Relaxed structures from a DFT study of these cases:
- atomic C on the Ru(10-10) surface; 1.4 C atoms/nm²
- subsurface interstitial C under the Ru(10-10) surface; 1.4 C atoms/nm²
- inward diffusion of C at the Ru(10-10) surface; 1.4 C atoms/nm²
- outward diffusion of C at the Ru(10-10) surface; 1.4 C atoms/nm²
- the transition state for diffusion of C into the Ru(10-10) surface; 1.4 C atoms/nm²

They can include metastable forms, forms that only their symmetry keeps from distorting, and reference structures, such as a clean host or a free molecule. Many lattices were held, and may come from another functional. Learned potentials proposed many of the starting structures, and made any amorphous part.

A slab (1 C and 60 Ru atoms), relaxed in rev-vdW-DF2 with the first 18 atoms held:
61
Lattice="8.127 0 0 0 8.5463 0 0 0 23.7" pbc="T T F"
Ru 1.355 1.068 5.5
Ru 4.064 1.068 5.5
Ru 6.772 1.068 5.5
Ru 1.355 5.341 5.5
Ru 4.064 5.341 5.5
Ru 6.772 5.341 5.5
Ru 0 3.205 6.282
Ru 2.709 3.205 6.282
Ru 5.418 3.205 6.282
Ru 0 7.478 6.282
Ru 2.709 7.478 6.282
Ru 5.418 7.478 6.282
Ru 0 1.068 7.846
Ru 2.709 1.068 7.846
Ru 5.418 1.068 7.846
Ru 0 5.341 7.846
Ru 2.709 5.341 7.846
Ru 5.418 5.341 7.846
Ru 1.355 3.204 8.597
Ru 4.063 3.204 8.597
Ru 6.772 3.206 8.595
Ru 1.354 7.477 8.594
Ru 4.063 7.477 8.595
Ru 6.772 7.478 8.594
Ru 1.352 1.07 10.179
Ru 4.065 1.07 10.179
Ru 6.773 1.068 10.182
Ru 1.351 5.342 10.18
Ru 4.066 5.341 10.18
Ru 6.772 5.344 10.182
Ru 2.709 3.21 10.943
Ru 2.709 7.472 10.948
Ru 5.423 3.208 10.96
Ru 8.122 3.208 10.959
Ru -0.001 7.478 10.957
Ru 5.418 7.477 10.957
Ru 0.003 1.077 12.541
Ru 2.709 1.067 12.528
Ru 5.416 1.077 12.541
Ru 2.709 5.346 12.549
Ru 5.422 5.33 12.558
Ru 8.123 5.331 12.558
Ru 1.363 3.204 13.298
Ru 4.056 3.204 13.298
Ru 6.773 3.21 13.326
Ru 1.351 7.484 13.294
Ru 4.068 7.484 13.294
Ru 6.773 7.505 13.288
Ru 6.773 1.039 14.846
Ru 1.384 1.048 14.861
Ru 4.035 1.048 14.86
Ru 1.374 5.359 14.851
Ru 4.046 5.358 14.851
Ru 6.773 5.391 14.921
Ru 2.71 3.213 15.541
Ru 2.709 7.454 15.549
Ru 0.048 3.148 15.598
Ru 5.371 3.148 15.598
Ru 0.022 7.5 15.551
Ru 5.397 7.501 15.551
C 6.773 4.158 16.442

A slab (1 C and 60 Ru atoms), relaxed in rev-vdW-DF2 with the first 18 atoms held:
61
Lattice="8.127 0 0 0 8.5463 0 0 0 23.7" pbc="T T F"
Ru 1.355 1.068 5.5
Ru 4.064 1.068 5.5
Ru 6.772 1.068 5.5
Ru 1.355 5.341 5.5
Ru 4.064 5.341 5.5
Ru 6.772 5.341 5.5
Ru 0 3.205 6.282
Ru 2.709 3.205 6.282
Ru 5.418 3.205 6.282
Ru 0 7.478 6.282
Ru 2.709 7.478 6.282
Ru 5.418 7.478 6.282
Ru 0 1.068 7.846
Ru 2.709 1.068 7.846
Ru 5.418 1.068 7.846
Ru 0 5.341 7.846
Ru 2.709 5.341 7.846
Ru 5.418 5.341 7.846
Ru 1.354 3.206 8.598
Ru 4.064 3.205 8.597
Ru 6.772 3.205 8.597
Ru 1.355 7.477 8.598
Ru 4.064 7.478 8.597
Ru 6.772 7.478 8.597
Ru 1.355 1.069 10.181
Ru 4.065 1.069 10.185
Ru 6.771 1.069 10.185
Ru 1.355 5.342 10.187
Ru 4.067 5.342 10.182
Ru 6.769 5.342 10.182
Ru 2.713 3.211 10.949
Ru 8.124 3.21 10.949
Ru 2.713 7.474 10.949
Ru 8.124 7.474 10.949
Ru 5.418 3.206 10.961
Ru 5.418 7.478 10.962
Ru 0.006 1.07 12.513
Ru 2.703 1.069 12.513
Ru 5.418 1.07 12.534
Ru 2.722 5.343 12.543
Ru 8.114 5.343 12.543
Ru 5.418 5.343 12.563
Ru 1.355 3.212 13.299
Ru 4.063 3.201 13.318
Ru 6.771 3.202 13.318
Ru 1.355 7.474 13.299
Ru 4.064 7.484 13.318
Ru 6.772 7.484 13.318
Ru 1.355 5.343 14.849
Ru 1.355 1.07 14.865
Ru 3.961 1.07 14.876
Ru 6.876 1.07 14.876
Ru 4.089 5.343 14.876
Ru 6.748 5.343 14.876
Ru 5.418 3.124 15.601
Ru 0.036 3.247 15.555
Ru 2.674 3.247 15.555
Ru 0.035 7.439 15.555
Ru 2.674 7.439 15.555
Ru 5.418 7.562 15.6
C 5.418 1.069 16.195

A slab (1 C and 60 Ru atoms), relaxed in rev-vdW-DF2 with the first 18 atoms held:
61
Lattice="8.127 0 0 0 8.5463 0 0 0 23.7" pbc="T T F"
Ru 1.355 1.068 5.5
Ru 4.064 1.068 5.5
Ru 6.772 1.068 5.5
Ru 1.355 5.341 5.5
Ru 4.064 5.341 5.5
Ru 6.772 5.341 5.5
Ru 0 3.205 6.282
Ru 2.709 3.205 6.282
Ru 5.418 3.205 6.282
Ru 0 7.478 6.282
Ru 2.709 7.478 6.282
Ru 5.418 7.478 6.282
Ru 0 1.068 7.846
Ru 2.709 1.068 7.846
Ru 5.418 1.068 7.846
Ru 0 5.341 7.846
Ru 2.709 5.341 7.846
Ru 5.418 5.341 7.846
Ru 1.355 3.2 8.598
Ru 4.063 3.2 8.598
Ru 6.772 3.203 8.599
Ru 1.355 7.483 8.598
Ru 4.063 7.483 8.598
Ru 6.772 7.479 8.599
Ru 1.357 1.068 10.187
Ru 4.062 1.068 10.187
Ru 6.773 1.068 10.186
Ru 1.369 5.342 10.158
Ru 4.049 5.342 10.158
Ru 6.773 5.342 10.17
Ru 0.004 3.203 10.951
Ru 2.709 3.207 10.963
Ru 5.415 3.203 10.951
Ru 0.004 7.48 10.951
Ru 2.709 7.476 10.963
Ru 5.415 7.48 10.951
Ru 2.709 1.068 12.546
Ru 0.054 5.342 12.499
Ru 5.364 5.342 12.499
Ru 0.001 1.068 12.556
Ru 5.418 1.068 12.556
Ru 2.709 5.341 12.581
Ru 1.362 3.189 13.34
Ru 4.057 3.189 13.34
Ru 1.362 7.494 13.34
Ru 4.057 7.494 13.34
Ru 6.773 3.226 13.355
Ru 6.773 7.457 13.355
C 6.773 5.341 13.897
Ru 6.773 1.068 14.847
Ru 1.377 1.068 14.895
Ru 4.042 1.068 14.895
Ru 1.274 5.341 14.919
Ru 4.145 5.341 14.919
Ru 0.025 3.132 15.59
Ru 5.394 3.132 15.589
Ru 2.709 3.238 15.559
Ru 2.709 7.443 15.559
Ru 0.025 7.551 15.589
Ru 5.394 7.55 15.589
Ru 6.774 5.341 15.762

A slab (1 C and 60 Ru atoms), relaxed in rev-vdW-DF2 with the first 18 atoms held:
61
Lattice="8.127 0 0 0 8.5463 0 0 0 23.7" pbc="T T F"
Ru 1.355 1.068 5.5
Ru 4.064 1.068 5.5
Ru 6.772 1.068 5.5
Ru 1.355 5.341 5.5
Ru 4.064 5.341 5.5
Ru 6.772 5.341 5.5
Ru 0 3.205 6.282
Ru 2.709 3.205 6.282
Ru 5.418 3.205 6.282
Ru 0 7.478 6.282
Ru 2.709 7.478 6.282
Ru 5.418 7.478 6.282
Ru 0 1.068 7.846
Ru 2.709 1.068 7.846
Ru 5.418 1.068 7.846
Ru 0 5.341 7.846
Ru 2.709 5.341 7.846
Ru 5.418 5.341 7.846
Ru 1.356 3.205 8.596
Ru 4.065 3.207 8.595
Ru 6.774 3.206 8.596
Ru 1.355 7.478 8.594
Ru 4.065 7.48 8.594
Ru 6.772 7.479 8.601
Ru 1.359 1.068 10.179
Ru 4.064 1.075 10.183
Ru 6.772 1.067 10.18
Ru 1.35 5.344 10.18
Ru 4.055 5.34 10.182
Ru 6.764 5.342 10.183
Ru 0.001 3.198 10.948
Ru 8.119 7.473 10.942
Ru 2.707 3.204 10.954
Ru 5.417 3.211 10.955
Ru 2.706 7.478 10.962
Ru 5.407 7.474 10.972
Ru 0.008 1.066 12.537
Ru 2.73 1.065 12.55
Ru 5.429 1.068 12.536
Ru 2.715 5.344 12.537
Ru 8.125 5.334 12.53
Ru 5.414 5.343 12.554
Ru 1.358 3.164 13.299
Ru 4.063 3.245 13.309
Ru 6.774 3.218 13.301
Ru 1.373 7.484 13.295
Ru 4.076 7.489 13.278
Ru 6.783 7.491 13.304
Ru 4.142 1.129 14.844
Ru 1.298 5.25 14.84
Ru 1.418 1.052 14.892
Ru 6.795 1.083 14.859
Ru 3.993 5.431 14.906
Ru 6.77 5.353 14.869
C 2.006 7.024 15.201
Ru 5.42 3.235 15.531
Ru 2.714 3.209 15.552
Ru 8.117 3.152 15.555
Ru 5.493 7.457 15.574
Ru 8.074 7.523 15.583
Ru 3.136 8 16.286

A slab (1 C and 60 Ru atoms), relaxed in rev-vdW-DF2 with the first 18 atoms held:
61
Lattice="8.127 0 0 0 8.5463 0 0 0 23.7" pbc="T T F"
Ru 1.355 1.068 5.5
Ru 4.064 1.068 5.5
Ru 6.772 1.068 5.5
Ru 1.355 5.341 5.5
Ru 4.064 5.341 5.5
Ru 6.772 5.341 5.5
Ru 0 3.205 6.282
Ru 2.709 3.205 6.282
Ru 5.418 3.205 6.282
Ru 0 7.478 6.282
Ru 2.709 7.478 6.282
Ru 5.418 7.478 6.282
Ru 0 1.068 7.846
Ru 2.709 1.068 7.846
Ru 5.418 1.068 7.846
Ru 0 5.341 7.846
Ru 2.709 5.341 7.846
Ru 5.418 5.341 7.846
Ru 1.355 3.206 8.598
Ru 4.063 3.207 8.603
Ru 6.772 3.206 8.598
Ru 1.355 7.477 8.595
Ru 4.063 7.478 8.601
Ru 6.772 7.477 8.595
Ru 1.354 1.07 10.179
Ru 4.064 1.069 10.176
Ru 6.773 1.07 10.179
Ru 1.352 5.339 10.186
Ru 4.064 5.346 10.183
Ru 6.775 5.338 10.186
Ru 0 3.207 10.958
Ru 2.71 3.209 10.955
Ru 5.417 3.209 10.955
Ru 0 7.477 10.96
Ru 2.71 7.485 10.955
Ru 5.417 7.485 10.955
Ru 0 1.079 12.517
Ru 2.715 1.077 12.544
Ru 5.413 1.077 12.544
Ru 2.707 5.348 12.539
Ru 5.421 5.348 12.539
Ru 0 5.34 12.554
Ru 1.36 3.216 13.318
Ru 4.064 3.197 13.314
Ru 6.767 3.216 13.319
Ru 1.359 7.48 13.281
Ru 4.064 7.462 13.32
Ru 6.768 7.48 13.282
Ru 1.376 1.064 14.833
Ru 6.751 1.064 14.833
C 0 8.118 14.836
Ru 4.063 1.045 14.871
Ru 1.379 5.32 14.894
Ru 4.063 5.323 14.868
Ru 6.748 5.32 14.895
Ru 0 3.19 15.552
Ru 2.725 3.23 15.564
Ru 5.402 3.23 15.564
Ru 2.771 7.452 15.605
Ru 5.355 7.452 15.605
Ru 0 6.885 16.232

A slab (1 C and 60 Ru atoms), relaxed in rev-vdW-DF2 with the first 18 atoms held:
61
Lattice="8.127 0 0 0 8.5463 0 0 0 23.7" pbc="T T F"
Ru 1.355 1.068 5.5
Ru 4.064 1.068 5.5
Ru 6.772 1.068 5.5
Ru 1.355 5.341 5.5
Ru 4.064 5.341 5.5
Ru 6.772 5.341 5.5
Ru 0 3.205 6.282
Ru 2.709 3.205 6.282
Ru 5.418 3.205 6.282
Ru 0 7.478 6.282
Ru 2.709 7.478 6.282
Ru 5.418 7.478 6.282
Ru 0 1.068 7.846
Ru 2.709 1.068 7.846
Ru 5.418 1.068 7.846
Ru 0 5.341 7.846
Ru 2.709 5.341 7.846
Ru 5.418 5.341 7.846
Ru 1.352 3.208 8.596
Ru 4.063 3.226 8.584
Ru 6.775 3.208 8.596
Ru 1.354 7.477 8.606
Ru 4.064 7.465 8.563
Ru 6.774 7.477 8.607
Ru 4.063 1.107 10.112
Ru 1.331 1.086 10.181
Ru 6.796 1.086 10.181
Ru 1.341 5.31 10.19
Ru 4.064 5.321 10.186
Ru 6.786 5.31 10.19
Ru 2.623 7.434 10.92
Ru 5.504 7.434 10.92
Ru 0 3.203 10.984
Ru 2.703 3.218 10.974
Ru 5.424 3.218 10.974
Ru 0 7.48 10.972
C 4.063 8.508 11.778
Ru 0 1.072 12.589
Ru 2.641 1.108 12.628
Ru 5.485 1.108 12.628
Ru 0 5.338 12.568
Ru 2.705 5.326 12.582
Ru 5.421 5.326 12.582
Ru 1.34 3.236 13.357
Ru 4.063 3.222 13.364
Ru 6.787 3.236 13.357
Ru 1.322 7.462 13.368
Ru 6.804 7.462 13.368
Ru 4.063 7.43 13.465
Ru 1.351 1.077 14.909
Ru 6.775 1.077 14.909
Ru 1.355 5.338 14.919
Ru 4.063 5.304 14.933
Ru 6.771 5.338 14.918
Ru 4.064 1.086 14.957
Ru 0 3.218 15.603
Ru 2.704 3.202 15.61
Ru 5.422 3.201 15.61
Ru 0 7.472 15.597
Ru 2.706 7.475 15.61
Ru 5.42 7.475 15.609
